Relaxed structures from a DFT study of a Ge dangling bond (backed by two Ge and one O) near the interface of HfO2 on Ge(001)

They can include metastable forms and reference structures, such as a clean host or a free molecule. Learned potentials proposed many of the starting structures, and made any amorphous part.

A reaction's end (Ge88H5Hf37O86, charge +1), relaxed in r2SCAN:
216
Lattice="11.3521 0 0 0 11.3521 0 -0.0988 -0.4446 27.7928" pbc="T T T"
Ge 11.097 8.716 0.018
Ge 2.942 0.323 0.434
Ge 0.395 2.508 0.467
Ge 8.225 5.572 0.525
Ge 5.897 7.977 0.497
Ge 8.742 0.034 0.615
Ge 5.195 3.326 0.66
Ge 3.351 5.065 0.678
H 1.933 10.813 1.436
Ge 9.899 7.112 1.645
Ge 7.112 9.819 1.704
Ge 1.491 4.135 1.94
Ge 10.119 1.391 2.031
Ge 4.338 1.489 2.004
Ge 4.255 6.927 1.978
Ge 7.013 4.151 2.052
Ge 1.01 9.567 2.054
Ge 11.285 5.628 3.152
Ge 8.501 8.418 3.234
Ge 5.7 11.204 3.223
Ge 2.784 8.393 3.304
Ge 8.54 2.749 3.351
Ge 2.776 2.703 3.455
Ge 5.678 5.61 3.485
Ge 11.328 11.229 3.521
Ge 7.104 1.266 4.702
Ge 9.939 4.231 4.72
Ge 1.364 6.947 4.694
Ge 4.232 9.847 4.698
Ge 4.231 4.143 4.812
Ge 7.111 7.071 4.784
Ge 9.838 9.795 4.794
Ge 1.415 1.294 4.887
Ge 5.688 2.699 6.143
Ge 11.32 8.375 6.138
Ge 11.323 2.779 6.189
Ge 2.783 5.567 6.161
Ge 8.519 5.628 6.174
Ge 5.648 8.452 6.169
Ge 2.864 11.229 6.223
Ge 8.458 11.235 6.193
Ge 7.09 4.156 7.55
Ge 4.292 1.315 7.617
Ge 9.89 1.328 7.58
Ge 1.407 4.176 7.618
Ge 4.203 7.005 7.559
Ge 9.932 7.006 7.627
Ge 1.39 9.788 7.566
Ge 7.063 9.843 7.626
Ge -0.029 -0.124 8.962
Ge 2.852 2.751 9.004
Ge 8.502 2.771 9.002
Ge -0.009 5.584 9.034
Ge 5.632 5.567 8.95
Ge 2.783 8.386 9.008
Ge 8.519 8.45 9.032
Ge 5.681 -0.101 9.052
Ge 1.398 1.3 10.341
Ge 7.059 6.988 10.347
Ge 7.11 1.346 10.43
Ge 9.955 4.151 10.439
Ge 4.214 9.81 10.388
Ge 4.24 4.191 10.456
Ge 1.357 7.013 10.484
Ge 9.945 9.864 10.496
Ge 2.793 -0.103 11.755
Ge 0.026 2.666 11.819
Ge 5.686 2.746 11.84
Ge 8.521 5.641 11.763
Ge 5.618 8.362 11.765
Ge 8.572 0.011 11.889
Ge 2.737 5.557 11.88
Ge -0.008 8.443 11.979
Ge 7.043 9.89 13.071
Ge 4.158 1.343 13.167
Ge 7.285 4.068 13.167
Ge 4.182 6.96 13.243
Ge 1.319 4.128 13.305
Ge 1.476 9.909 13.337
Ge 10.04 1.334 13.422
Ge 9.888 6.977 13.357
Ge 5.883 5.622 14.306
Ge 5.498 -0.2 14.439
Ge 8.181 8.341 14.54
Ge 9.134 3.271 14.64
Ge 10.819 5.082 14.553
Ge 3.173 8.72 14.632
Ge 2.624 2.534 14.668
O 6.748 7.208 14.709
Ge 0.265 0.072 14.888
O 4.376 9.979 15.246
O 1.483 1.329 15.519
H 6.31 0.463 15.569
O 5.819 5.188 16.027
H 11.269 5.347 15.976
O 3.524 2.842 16.121
O 2.555 8.46 16.234
O 7.983 8.795 16.253
O 10.877 10.788 16.32
O 8.754 2.988 16.363
O 2.973 5.637 16.354
O 8.438 5.92 16.675
Hf 6.55 7.104 16.855
O -0.036 7.919 17.036
O 4.924 8.045 17.212
O 4.296 0.522 17.319
Hf 1.804 6.903 17.429
O 8.04 0.496 17.469
O 5.768 3.016 17.499
Hf 7.483 4.171 17.468
Hf 3.967 4.409 17.534
O 2.052 10.649 17.547
Hf 3.982 9.792 17.565
Hf 2.402 1.318 17.676
Hf 6.169 1.089 17.939
O 0.227 5.657 17.93
Hf 0.219 9.721 18.023
O 2.182 3.335 18.1
Hf 8.14 9.82 18.134
Hf 9.796 6.737 18.203
O 6.08 10.262 18.204
O 5.811 5.611 18.369
Hf 9.701 1.568 18.463
O 7.589 7.699 18.522
O 0.479 1.215 18.551
O 9.838 10.909 18.788
O 2.782 5.682 18.891
O 1.853 8.336 18.894
O 9.836 8.632 18.897
O 8.022 2.71 18.987
O 10.442 3.478 18.967
O 8.297 5.25 18.971
Hf 0.885 4.277 19.277
O 3.935 9.893 19.586
O 2.865 1.133 19.729
O 5.739 0.966 19.849
O 4.229 3.769 19.856
Hf 6.759 6.432 19.928
O 0.532 10.215 20.066
O 7.751 10.171 20.117
O 10.211 6.131 20.182
Hf 9.047 4.023 20.457
O 5.938 8.156 20.51
Hf 0.976 0.871 20.613
O 10.08 1.363 20.579
Hf 5.747 10.234 20.565
Hf 2.402 9.098 20.743
O 1.247 2.882 20.818
Hf 3.385 5.434 20.846
Hf 4.41 2.088 20.856
Hf 9.613 10.359 20.892
O 1.232 5.446 21.01
O 7.834 5.44 21.34
O 3.333 7.361 21.324
O 5.351 5.78 21.482
O 10.443 3.911 21.914
Hf 10.964 6.753 21.93
O 9.534 8.559 21.899
O 8.05 3.011 22.046
O 4.164 9.551 22.049
O 2.008 10.854 21.976
O 0.892 8.327 22.137
O 5.434 0.323 22.218
O 8.364 0.147 22.294
O 10.879 -0.143 22.357
Hf 5.15 7.763 22.395
O 3.21 1.757 22.454
O 5.335 3.145 22.475
O 3.033 4.401 22.549
Hf 1.006 3.883 22.607
Hf 9.672 1.836 22.704
O 6.735 9.231 22.712
Hf 6.764 4.494 22.755
Hf 3.643 -0.102 23.249
O 0.349 2.051 23.388
O 9.537 6.426 23.362
O 6.745 6.717 23.393
Hf 0.603 9.894 23.435
O 0.657 5.727 23.518
Hf 8.377 8.2 23.63
Hf 6.889 -0.132 23.669
Hf 3.879 3.197 23.955
O 4.532 7.474 24.336
O 2.455 9.879 24.309
O 9.54 3.397 24.424
O 10.342 9.057 24.433
O 9.204 0.962 24.56
O 5.022 10.443 24.631
O 6.672 1.654 24.715
O 1.867 3.688 24.688
O 7.375 4.548 24.721
O 4.88 4.723 24.782
O 3.116 1.389 24.898
O 7.964 9.881 24.858
O 0.278 -0.132 25.121
Hf 9.358 5.365 25.066
Hf 1.133 1.713 25.233
Hf 6.08 6.297 25.301
Hf 1.449 5.645 25.412
O 8.131 6.992 25.468
Hf 3.87 9.023 25.488
Hf 8.223 2.445 25.619
Hf 9.697 10.637 25.562
O 2.116 7.608 25.711
O 11.042 5.673 26.151
H 1.402 8.088 26.172
O 11.153 2.453 26.629
O 5.258 7.845 26.643
O 8.624 4.138 26.937
O 2.648 5.063 26.915
O 8.474 0.632 26.96
H 5.54 2.424 27.048
O 3.379 9.965 27.216
O 1.629 0.976 27.499
O 9.814 9.797 27.52
O 6.697 6.062 27.609

A reaction's end (Ge88H5Hf37O86, charge +1), relaxed in r2SCAN:
216
Lattice="11.3521 0 0 0 11.3521 0 -0.0988 -0.4446 27.7928" pbc="T T T"
H 1.77 7.432 0.156
Ge 0.425 2.489 0.469
Ge 8.147 5.492 0.515
Ge 5.884 7.958 0.481
Ge 2.76 0.105 0.569
Ge 8.713 0.051 0.643
Ge 5.177 3.221 0.642
Ge 3.388 4.999 0.605
Ge 10.951 8.888 0.633
H 1.474 7.054 0.735
Ge 9.796 6.954 1.697
Ge 7.089 9.812 1.694
Ge 1.532 4.118 1.923
Ge 4.254 6.882 1.942
Ge 1.401 9.954 1.942
Ge 4.262 1.397 1.959
Ge 10.113 1.432 2.018
Ge 6.962 4.086 2.062
Ge -0.012 5.598 3.165
Ge 8.502 8.466 3.24
Ge 5.699 11.226 3.218
Ge 2.816 8.404 3.256
Ge 2.824 2.705 3.446
Ge 8.534 2.749 3.363
Ge 5.675 5.6 3.471
Ge -0.001 11.282 3.473
Ge 7.111 1.26 4.706
Ge 9.946 4.223 4.723
Ge 1.386 6.984 4.667
Ge 4.263 9.843 4.687
Ge 4.248 4.143 4.819
Ge 7.12 7.046 4.774
Ge 9.902 9.81 4.765
Ge 1.451 1.322 4.879
Ge 5.703 2.701 6.149
Ge 2.8 5.587 6.139
Ge -0.006 8.383 6.134
Ge -0.017 2.779 6.19
Ge 8.538 5.627 6.175
Ge 5.671 8.454 6.162
Ge 2.883 11.227 6.207
Ge 8.496 11.242 6.173
Ge 4.304 1.316 7.613
Ge 9.905 1.331 7.584
Ge 1.427 4.192 7.604
Ge 7.103 4.156 7.553
Ge 4.22 7.005 7.554
Ge 9.95 7.014 7.621
Ge 1.41 9.797 7.563
Ge 7.095 9.848 7.608
Ge -0.012 -0.119 8.963
Ge 5.699 -0.101 9.039
Ge 2.863 2.758 8.995
Ge 8.516 2.776 9.006
Ge 0.006 5.588 9.028
Ge 5.645 5.571 8.95
Ge 2.801 8.392 9.005
Ge 8.534 8.454 9.028
Ge 1.41 1.309 10.341
Ge 7.072 6.996 10.344
Ge 7.12 1.346 10.427
Ge 9.97 4.158 10.44
Ge 4.231 9.815 10.385
Ge 4.25 4.194 10.453
Ge 1.371 7.018 10.481
Ge 9.957 9.868 10.495
Ge 2.806 -0.097 11.754
Ge 0.036 2.672 11.823
Ge 5.692 2.747 11.837
Ge 8.534 5.65 11.761
Ge 5.63 8.366 11.767
Ge 8.581 0.014 11.889
Ge 2.746 5.56 11.88
Ge 0.003 8.447 11.98
Ge 7.051 9.895 13.074
Ge 4.162 1.352 13.17
Ge 7.291 4.076 13.155
Ge 4.191 6.963 13.243
Ge 1.325 4.135 13.31
Ge 1.483 9.916 13.338
Ge 10.047 1.338 13.424
Ge 9.895 6.984 13.364
Ge 5.892 5.625 14.306
Ge 5.503 -0.193 14.439
Ge 8.184 8.346 14.55
Ge 9.13 3.277 14.635
Ge 10.82 5.085 14.56
Ge 3.176 8.721 14.634
Ge 2.622 2.538 14.677
O 6.755 7.21 14.702
Ge 0.267 0.075 14.899
O 4.371 9.991 15.232
O 1.478 1.337 15.517
H 6.315 0.465 15.568
O 5.823 5.187 16.019
H 11.269 5.343 15.987
O 3.528 2.855 16.115
O 2.55 8.462 16.227
O 8.729 2.992 16.346
O 7.979 8.799 16.255
O 10.867 10.795 16.323
O 2.966 5.642 16.356
O 8.433 5.918 16.672
Hf 6.544 7.104 16.86
O -0.04 7.92 17.027
O 4.924 8.062 17.183
O 4.288 0.533 17.323
Hf 1.788 6.906 17.43
O 8.038 0.494 17.47
O 5.755 3.022 17.499
Hf 7.469 4.169 17.47
Hf 3.949 4.407 17.542
O 2.043 10.649 17.537
Hf 3.98 9.804 17.562
Hf 2.386 1.313 17.709
Hf 6.167 1.095 17.949
O 0.212 5.653 17.927
Hf 0.21 9.719 18.037
O 2.159 3.337 18.092
Hf 8.132 9.821 18.147
Hf 9.782 6.731 18.202
O 6.07 10.269 18.197
O 5.793 5.62 18.363
Hf 9.695 1.562 18.478
O 7.574 7.697 18.524
O 0.463 1.217 18.566
O 9.825 10.908 18.813
O 2.76 5.682 18.89
O 1.831 8.337 18.893
O 9.822 8.632 18.871
O 8 2.7 18.983
O 10.418 3.48 18.97
O 8.277 5.244 18.975
Hf 0.865 4.272 19.285
O 3.922 9.888 19.576
O 2.846 1.124 19.741
O 4.21 3.766 19.846
O 5.721 0.966 19.85
Hf 6.742 6.427 19.936
O 0.537 10.226 20.065
O 7.728 10.186 20.125
O 10.182 6.149 20.179
Hf 9.02 4.014 20.471
O 5.936 8.159 20.511
O 10.056 1.37 20.595
Hf 5.723 10.238 20.569
Hf 0.965 0.873 20.658
Hf 2.389 9.106 20.748
O 1.237 2.891 20.82
Hf 3.371 5.441 20.84
Hf 4.396 2.088 20.866
Hf 9.578 10.383 20.924
O 1.208 5.462 21.014
O 7.797 5.413 21.345
O 3.317 7.365 21.325
O 5.329 5.784 21.482
O 10.429 3.931 21.902
Hf 10.953 6.764 21.921
O 9.526 8.578 21.897
O 4.154 9.551 22.038
O 1.996 10.849 21.987
O 8.043 3.005 22.082
O 0.881 8.329 22.132
O 5.416 0.321 22.213
O 8.357 0.137 22.349
O 10.878 -0.141 22.359
Hf 5.139 7.764 22.399
O 3.204 1.751 22.467
O 5.32 3.133 22.458
O 3.012 4.402 22.525
Hf 0.983 3.912 22.62
Hf 9.661 1.824 22.708
O 6.732 9.224 22.718
Hf 6.734 4.484 22.789
Hf 3.639 -0.123 23.284
O 0.356 2.041 23.345
O 9.519 6.454 23.343
O 6.764 6.71 23.375
Hf 0.59 9.884 23.445
O 0.615 5.748 23.55
Hf 8.37 8.223 23.629
Hf 6.803 -0.167 23.712
Hf 3.842 3.205 23.938
O 4.577 7.484 24.332
O 2.429 9.863 24.304
O 9.615 3.438 24.433
O 10.323 9.066 24.44
O 9.287 1.001 24.602
O 1.844 3.704 24.647
O 4.993 10.434 24.618
O 6.72 1.651 24.716
O 7.434 4.533 24.747
O 4.963 4.723 24.655
O 3.093 1.406 24.908
O 7.966 9.904 24.88
O 0.284 -0.131 25.128
Hf 9.41 5.415 25.051
Hf 1.122 1.74 25.197
Hf 6.097 6.314 25.274
Hf 1.449 5.761 25.443
O 8.127 7.007 25.465
Hf 3.692 8.893 25.548
Hf 8.26 2.501 25.583
Hf 9.706 10.653 25.568
O 2.182 7.548 25.774
O 11.013 5.81 26.207
O 11.197 2.478 26.645
O 5.255 7.818 26.64
O 2.717 4.898 26.815
O 8.503 0.583 26.97
H 5.576 2.366 27.036
O 8.662 4.103 26.972
O 3.445 9.96 27.254
O 1.585 0.887 27.578
O 6.692 6.038 27.602
O 9.87 9.735 27.593

A reaction's end (Ge88H5Hf37O86, charge +1), relaxed in r2SCAN:
216
Lattice="11.3521 0 0 0 11.3521 0 -0.0988 -0.4446 27.7928" pbc="T T T"
H 1.667 7.245 0.205
Ge 0.417 2.441 0.483
Ge 5.836 7.957 0.535
Ge 8.663 0.083 0.641
Ge 3.342 4.967 0.607
Ge 8.163 5.552 0.578
Ge 5.136 3.195 0.684
Ge 2.609 11.316 0.677
H 1.308 6.954 0.798
Ge 9.892 7.112 1.595
Ge 7.064 9.821 1.708
Ge 4.175 1.343 1.935
Ge 1.488 4.098 1.942
Ge 1.149 9.757 1.866
Ge 10.073 1.431 2.03
Ge 4.182 6.874 1.956
Ge 6.936 4.099 2.057
Ge 11.253 5.608 3.116
Ge 2.731 8.427 3.227
Ge 8.496 8.418 3.195
Ge 5.646 11.214 3.211
Ge 8.499 2.756 3.365
Ge -0.002 11.242 3.429
Ge 2.792 2.682 3.45
Ge 5.633 5.598 3.472
Ge 1.347 6.958 4.624
Ge 7.075 1.251 4.679
Ge 9.926 4.229 4.703
Ge 7.097 7.068 4.736
Ge 4.213 9.816 4.66
Ge 9.861 9.808 4.714
Ge 4.212 4.132 4.805
Ge 1.394 1.294 4.854
Ge 5.679 2.697 6.137
Ge 2.755 5.583 6.126
Ge 5.639 8.448 6.149
Ge 11.312 8.378 6.096
Ge 8.466 11.23 6.149
Ge 11.308 2.78 6.178
Ge 8.505 5.632 6.156
Ge 2.855 11.221 6.19
Ge 9.881 1.321 7.541
Ge 7.084 4.158 7.521
Ge 4.198 6.996 7.515
Ge 1.384 9.783 7.52
Ge 4.28 1.309 7.586
Ge 1.391 4.188 7.587
Ge 9.928 7.016 7.588
Ge 7.074 9.839 7.579
Ge 11.318 -0.127 8.941
Ge 5.628 5.574 8.942
Ge 5.694 -0.091 9.033
Ge 2.842 2.761 8.987
Ge 8.502 2.775 8.987
Ge -0.019 5.6 9.036
Ge 2.781 8.384 8.986
Ge 8.522 8.458 9.024
Ge 1.386 1.305 10.3
Ge 7.07 6.991 10.318
Ge 4.231 9.799 10.332
Ge 7.132 1.349 10.411
Ge 4.239 4.194 10.427
Ge 9.943 4.152 10.417
Ge 1.369 7.024 10.468
Ge 9.96 9.863 10.476
Ge 2.79 -0.112 11.722
Ge 0.029 2.672 11.823
Ge 5.681 2.746 11.826
Ge 8.507 5.646 11.783
Ge 5.635 8.379 11.764
Ge 8.605 0.018 11.902
Ge 2.75 5.566 11.889
Ge 0.011 8.46 11.996
Ge 4.155 1.324 13.098
Ge 7.051 9.918 13.055
Ge 7.245 4.078 13.157
Ge 4.195 6.991 13.222
Ge 1.324 4.133 13.283
Ge 9.905 6.985 13.346
Ge 1.48 9.958 13.335
Ge 10.062 1.355 13.441
Ge 5.531 -0.138 14.436
Ge 5.868 5.65 14.361
Ge 8.189 8.362 14.533
Ge 2.696 2.57 14.634
Ge 9.105 3.31 14.631
Ge 10.835 5.093 14.565
Ge 3.216 8.774 14.626
O 6.794 7.201 14.718
Ge 0.366 0.161 14.987
O 4.439 10.014 15.232
H 6.322 0.593 15.525
O 1.605 1.401 15.571
O 3.924 3.119 15.685
H 11.293 5.321 15.997
O 5.87 5.257 16.076
O 3.085 5.627 16.193
O 2.674 8.431 16.212
O 8.026 8.814 16.229
O 8.707 3.038 16.314
O 11.015 10.786 16.389
O 8.514 5.938 16.704
Hf 6.671 7.139 16.91
O 0.183 7.796 16.926
O 4.99 7.996 17.288
O 4.35 0.685 17.435
Hf 4.129 4.372 17.356
Hf 1.979 6.8 17.373
O 2.215 10.617 17.411
O 8.229 0.547 17.542
O 5.878 3.035 17.461
Hf 7.58 4.212 17.565
Hf 4.18 9.803 17.557
O 2.36 3.229 17.837
O 6.183 10.368 17.752
Hf 2.446 1.19 17.939
O 0.364 5.59 17.923
Hf 0.506 9.566 17.946
Hf 6.274 1.133 18.026
Hf 9.954 6.794 18.129
Hf 8.236 9.904 18.119
O 6.014 5.602 18.419
O 9.944 8.836 18.415
O 7.7 7.749 18.564
O 0.458 1.246 18.652
Hf 9.727 1.563 18.666
O 2.993 5.572 18.739
O 2.019 8.258 18.833
O 10.473 3.529 18.934
O 7.997 2.715 19.029
Hf 1.025 4.094 19.128
O 8.503 5.272 19.055
O 9.727 -0.302 19.398
O 4.066 9.863 19.594
O 4.278 3.629 19.846
O 5.759 0.857 19.916
O 2.841 1.035 19.9
O 0.885 10.238 19.873
Hf 6.914 6.481 19.99
O 7.534 10.062 20.024
O 10.365 6.696 20.063
Hf 9.129 3.967 20.536
O 5.948 8.118 20.607
Hf 3.476 5.365 20.732
Hf 2.42 9.075 20.736
Hf 0.821 0.795 20.753
O 10 1.854 20.789
O 1.205 2.812 20.78
O 1.385 5.322 20.774
Hf 5.681 10.207 20.815
Hf 4.433 2.019 20.949
Hf 9.156 10.287 21.196
O 3.335 7.289 21.294
O 7.926 5.448 21.404
O 5.413 5.736 21.472
O 10.532 4.533 21.844
Hf 10.866 6.726 21.958
O 9.328 8.454 21.985
O 0.814 8.364 22.089
O 4.053 9.498 22.122
O 1.899 10.86 22.088
O 10.752 -0.181 22.21
O 8.102 3.08 22.17
O 8.127 0.183 22.341
O 5.329 0.298 22.351
Hf 5.07 7.682 22.43
O 3.189 1.741 22.524
O 5.369 3.107 22.504
Hf 1.061 3.974 22.487
O 3.099 4.356 22.456
Hf 9.53 1.794 22.836
Hf 6.732 4.531 22.779
O 6.663 9.259 22.762
O 0.222 2.139 23.249
Hf 3.527 -0.124 23.393
O 0.844 5.845 23.429
O 6.709 6.685 23.443
Hf 0.526 9.87 23.428
O 9.542 6.439 23.528
Hf 8.28 8.129 23.783
Hf 6.681 -0.18 23.928
Hf 3.851 3.171 23.965
O 4.535 7.48 24.375
O 10.22 9.107 24.431
O 2.299 9.848 24.401
O 9.475 3.282 24.511
O 1.833 3.688 24.541
O 8.833 0.88 24.581
O 4.834 4.739 24.745
O 4.903 10.42 24.71
O 6.384 1.68 24.832
O 7.312 4.475 24.761
O 2.986 1.373 24.94
O 0.074 0 24.986
O 7.832 9.806 25.001
Hf 1.027 1.808 25.137
Hf 9.313 5.302 25.16
Hf 1.475 5.708 25.377
Hf 5.993 6.276 25.362
O 8.055 6.924 25.562
Hf 3.603 8.852 25.634
Hf 9.588 10.65 25.595
Hf 7.991 2.472 25.661
O 2.158 7.484 25.836
O 11.027 5.641 26.096
O 11.249 2.509 26.657
O 5.182 7.791 26.688
O 2.671 4.803 26.799
O 8.344 0.703 27.01
O 8.55 4.106 26.984
H 5.539 2.369 27.067
O 3.374 9.904 27.32
O 9.743 9.88 27.533
O 1.478 0.759 27.623
O 6.624 6.025 27.664
Ge 10.989 8.312 27.728

A reaction's end (Ge88H5Hf37O86, charge +1), relaxed in r2SCAN:
216
Lattice="11.3521 0 0 0 11.3521 0 -0.0988 -0.4446 27.7928" pbc="T T T"
Ge 3.023 0.391 0.35
Ge 11.059 8.805 0.35
Ge 0.399 2.516 0.459
Ge 8.21 5.552 0.506
Ge 5.89 7.971 0.478
Ge 8.761 0.017 0.639
Ge 5.215 3.345 0.652
Ge 3.347 5.055 0.653
H 2.03 10.876 1.457
Ge 9.855 7.052 1.659
Ge 7.111 9.808 1.691
Ge 1.503 4.131 1.936
Ge 10.129 1.405 2.034
Ge 4.362 1.509 2.001
Ge 4.255 6.918 1.956
Ge 7.021 4.157 2.065
Ge 1.145 9.715 2.13
Ge 11.314 5.625 3.157
Ge 8.498 8.429 3.236
Ge 5.713 11.207 3.212
Ge 2.818 8.375 3.325
Ge 8.546 2.751 3.356
Ge 2.782 2.703 3.452
Ge 5.672 5.615 3.481
Ge 11.312 11.27 3.564
Ge 7.106 1.269 4.703
Ge 9.94 4.239 4.72
Ge 1.368 6.956 4.705
Ge 4.249 9.861 4.702
Ge 4.235 4.143 4.812
Ge 7.113 7.068 4.781
Ge 9.84 9.793 4.803
Ge 1.433 1.312 4.908
Ge 5.692 2.702 6.146
Ge 11.325 8.381 6.149
Ge -0.021 2.796 6.196
Ge 2.792 5.57 6.163
Ge 8.523 5.631 6.177
Ge 5.66 8.46 6.17
Ge 2.874 11.232 6.232
Ge 8.46 11.241 6.196
Ge 4.299 1.321 7.624
Ge 9.895 1.335 7.58
Ge 1.413 4.187 7.626
Ge 7.093 4.159 7.552
Ge 4.211 7.011 7.558
Ge 9.934 7.009 7.632
Ge 1.396 9.793 7.572
Ge 7.068 9.851 7.631
Ge -0.025 -0.117 8.964
Ge 2.855 2.755 9.008
Ge 8.506 2.776 9.004
Ge -0.005 5.591 9.04
Ge 5.636 5.572 8.952
Ge 2.789 8.388 9.012
Ge 8.522 8.456 9.035
Ge 5.684 -0.098 9.058
Ge 1.401 1.304 10.346
Ge 7.062 6.995 10.348
Ge 7.113 1.349 10.432
Ge 9.959 4.154 10.442
Ge 4.216 9.814 10.393
Ge 4.241 4.197 10.457
Ge 1.361 7.019 10.49
Ge 9.948 9.869 10.498
Ge 2.793 -0.1 11.762
Ge 0.029 2.669 11.823
Ge 5.684 2.748 11.837
Ge 8.526 5.648 11.761
Ge 5.62 8.365 11.769
Ge 8.574 0.015 11.892
Ge 2.738 5.559 11.885
Ge -0.005 8.45 11.983
Ge 7.045 9.894 13.072
Ge 4.155 1.351 13.17
Ge 7.285 4.073 13.153
Ge 4.185 6.961 13.245
Ge 1.318 4.131 13.311
Ge 1.475 9.912 13.346
Ge 10.044 1.334 13.424
Ge 9.889 6.982 13.361
Ge 5.889 5.623 14.301
Ge 5.499 -0.193 14.438
Ge 8.181 8.344 14.543
Ge 9.127 3.274 14.626
Ge 10.814 5.084 14.556
Ge 3.175 8.719 14.634
Ge 2.619 2.536 14.677
O 6.75 7.209 14.697
Ge 0.264 0.074 14.903
O 4.369 9.99 15.233
O 1.476 1.335 15.522
H 6.313 0.464 15.567
O 5.827 5.182 16.015
H 11.262 5.34 15.983
O 3.531 2.849 16.113
O 2.556 8.457 16.23
O 7.98 8.796 16.249
O 8.727 2.986 16.336
O 10.866 10.795 16.33
O 2.974 5.636 16.352
O 8.438 5.915 16.66
Hf 6.547 7.1 16.852
O -0.033 7.912 17.021
O 4.929 8.058 17.183
O 4.295 0.53 17.327
Hf 1.796 6.899 17.427
O 8.043 0.485 17.468
O 5.758 3.017 17.496
Hf 7.472 4.165 17.458
Hf 3.956 4.401 17.538
O 2.048 10.643 17.537
Hf 3.985 9.8 17.558
Hf 2.395 1.307 17.711
O 0.222 5.643 17.915
Hf 6.175 1.094 17.953
Hf 0.215 9.712 18.035
O 2.169 3.33 18.094
Hf 8.137 9.813 18.143
Hf 9.791 6.723 18.188
O 6.074 10.265 18.201
O 5.799 5.613 18.357
Hf 9.7 1.55 18.472
O 7.58 7.692 18.515
O 0.47 1.204 18.567
O 9.828 10.898 18.814
O 2.769 5.673 18.888
O 1.833 8.327 18.893
O 9.826 8.621 18.863
O 8.005 2.692 18.971
O 10.428 3.468 18.958
O 8.286 5.237 18.959
Hf 0.871 4.269 19.28
O 3.924 9.882 19.573
O 2.855 1.12 19.747
O 5.726 0.965 19.854
O 4.22 3.755 19.858
Hf 6.751 6.422 19.923
O 0.54 10.215 20.063
O 7.731 10.178 20.123
O 10.199 6.131 20.164
Hf 9.033 4.008 20.453
O 5.942 8.154 20.5
O 10.057 1.364 20.59
Hf 5.725 10.235 20.561
Hf 0.966 0.863 20.652
Hf 2.393 9.096 20.744
O 1.241 2.882 20.815
Hf 3.377 5.429 20.842
Hf 4.401 2.081 20.881
Hf 9.578 10.375 20.923
O 1.218 5.449 21.008
O 7.819 5.418 21.328
O 3.327 7.355 21.318
O 5.343 5.774 21.469
O 10.431 3.921 21.897
Hf 10.954 6.75 21.915
O 9.528 8.568 21.893
O 4.16 9.543 22.035
O 2 10.842 21.98
O 8.041 2.999 22.051
O 0.884 8.316 22.126
O 5.417 0.318 22.214
O 8.354 0.132 22.347
O 10.879 -0.147 22.356
Hf 5.151 7.755 22.383
O 3.202 1.748 22.478
O 5.321 3.14 22.489
O 3.019 4.403 22.541
Hf 0.989 3.899 22.611
Hf 9.654 1.82 22.707
O 6.736 9.212 22.716
Hf 6.758 4.482 22.762
Hf 3.638 -0.128 23.278
O 0.348 2.038 23.347
O 9.514 6.438 23.336
O 6.757 6.693 23.372
Hf 0.588 9.872 23.436
O 0.609 5.728 23.527
Hf 8.371 8.206 23.628
Hf 6.807 -0.182 23.712
Hf 3.843 3.205 23.962
O 4.58 7.468 24.316
O 2.428 9.861 24.292
O 9.574 3.414 24.416
O 10.324 9.052 24.43
O 9.288 0.983 24.598
O 4.988 10.418 24.615
O 6.723 1.624 24.738
O 1.842 3.694 24.662
O 7.398 4.532 24.725
O 4.896 4.713 24.771
O 3.088 1.393 24.925
O 7.965 9.887 24.879
Hf 9.386 5.39 25.041
O 0.29 -0.144 25.124
Hf 1.108 1.733 25.2
Hf 6.087 6.294 25.278
Hf 1.438 5.739 25.426
O 8.125 6.995 25.463
Hf 3.688 8.859 25.506
Hf 8.266 2.459 25.608
Hf 9.709 10.635 25.564
O 2.166 7.538 25.701
O 11.001 5.756 26.175
O 11.128 2.443 26.634
O 5.228 7.806 26.641
O 2.613 4.955 26.892
H 0.424 8.092 26.884
O 8.509 0.581 26.98
H 5.567 2.426 27.049
O 8.643 4.119 26.953
O 3.416 9.971 27.217
O 1.628 0.984 27.495
O 6.704 6.056 27.614
O 9.871 9.763 27.566
